Relaxed structures: Sr2TeBr2

In Sr2TeBr2, one Br atom in 12 was replaced by S or Se. All runs used one cell of 30 atoms, in which the atoms and the lattice relaxed.

S substituting for Br in Sr2TeBr2 (P-3m1), 1 in 12, spin-polarized, relaxed in r2SCAN+D3(BJ) (VASP):
{"group": "P31m", "cell": {"a": 8.42, "c": 17.016}, "sites": [["Br", "1a", 0, 0, 0.6838], ["Br", "2b", "1/3", "2/3", 0.1831], ["Br", "2b", "1/3", "2/3", 0.6826], ["Br", "3c", 0, 0.3337, 0.8158], ["Br", "3c", 0, 0.3439, 0.3161], ["S", "1a", 0, 0, 0.1862], ["Sr", "1a", 0, 0, 0.368], ["Sr", "1a", 0, 0, 0.8894], ["Sr", "2b", "1/3", "2/3", 0.3887], ["Sr", "2b", "1/3", "2/3", 0.8896], ["Sr", "3c", 0, 0.3151, 0.1215], ["Sr", "3c", 0, 0.3327, 0.6094], ["Te", "3c", 0, 0.6638, 0.0011], ["Te", "3c", 0, 0.671, 0.4977]]}

S substituting for Br in Sr2TeBr2 (P-3m1), 1 in 12, spin-polarized, relaxed in rev-vdW-DF2 (VASP):
{"group": "P31m", "cell": {"a": 8.382, "c": 17.172}, "sites": [["Br", "1a", 0, 0, 0.6834], ["Br", "2b", "1/3", "2/3", 0.1825], ["Br", "2b", "1/3", "2/3", 0.682], ["Br", "3c", 0, 0.3339, 0.816], ["Br", "3c", 0, 0.3464, 0.3158], ["S", "1a", 0, 0, 0.1879], ["Sr", "1a", 0, 0, 0.3663], ["Sr", "1a", 0, 0, 0.8905], ["Sr", "2b", "1/3", "2/3", 0.3898], ["Sr", "2b", "1/3", "2/3", 0.8912], ["Sr", "3c", 0, 0.3135, 0.1212], ["Sr", "3c", 0, 0.3329, 0.6084], ["Te", "3c", 0, 0.6641, 0.0015], ["Te", "3c", 0, 0.672, 0.4974]]}

Se substituting for Br in Sr2TeBr2 (P-3m1), 1 in 12, spin-polarized, relaxed in r2SCAN+D3(BJ) (VASP):
{"group": "P31m", "cell": {"a": 8.41, "c": 17.18}, "sites": [["Br", "1a", 0, 0, 0.6825], ["Br", "2b", "1/3", "2/3", 0.1878], ["Br", "2b", "1/3", "2/3", 0.6846], ["Br", "3c", 0, 0.3211, 0.3156], ["Br", "3c", 0, 0.3318, 0.8158], ["Se", "1a", 0, 0, 0.1674], ["Sr", "1a", 0, 0, 0.3982], ["Sr", "1a", 0, 0, 0.8919], ["Sr", "2b", "1/3", "2/3", 0.3862], ["Sr", "2b", "1/3", "2/3", 0.8889], ["Sr", "3c", 0, 0.3338, 0.6112], ["Sr", "3c", 0, 0.3386, 0.1125], ["Te", "3c", 0, 0.6623, 0.5002], ["Te", "3c", 0, 0.6665, 0.9997]]}

Se substituting for Br in Sr2TeBr2 (P-3m1), 1 in 12, spin-polarized, relaxed in rev-vdW-DF2 (VASP):
{"group": "P31m", "cell": {"a": 8.398, "c": 17.21}, "sites": [["Br", "1a", 0, 0, 0.6825], ["Br", "2b", "1/3", "2/3", 0.1875], ["Br", "2b", "1/3", "2/3", 0.6843], ["Br", "3c", 0, 0.3228, 0.3156], ["Br", "3c", 0, 0.3318, 0.8161], ["Se", "1a", 0, 0, 0.1682], ["Sr", "1a", 0, 0, 0.3965], ["Sr", "1a", 0, 0, 0.8928], ["Sr", "2b", "1/3", "2/3", 0.3867], ["Sr", "2b", "1/3", "2/3", 0.8896], ["Sr", "3c", 0, 0.3337, 0.6103], ["Sr", "3c", 0, 0.3373, 0.1128], ["Te", "3c", 0, 0.6629, 0.4999], ["Te", "3c", 0, 0.6663, 0.9999]]}
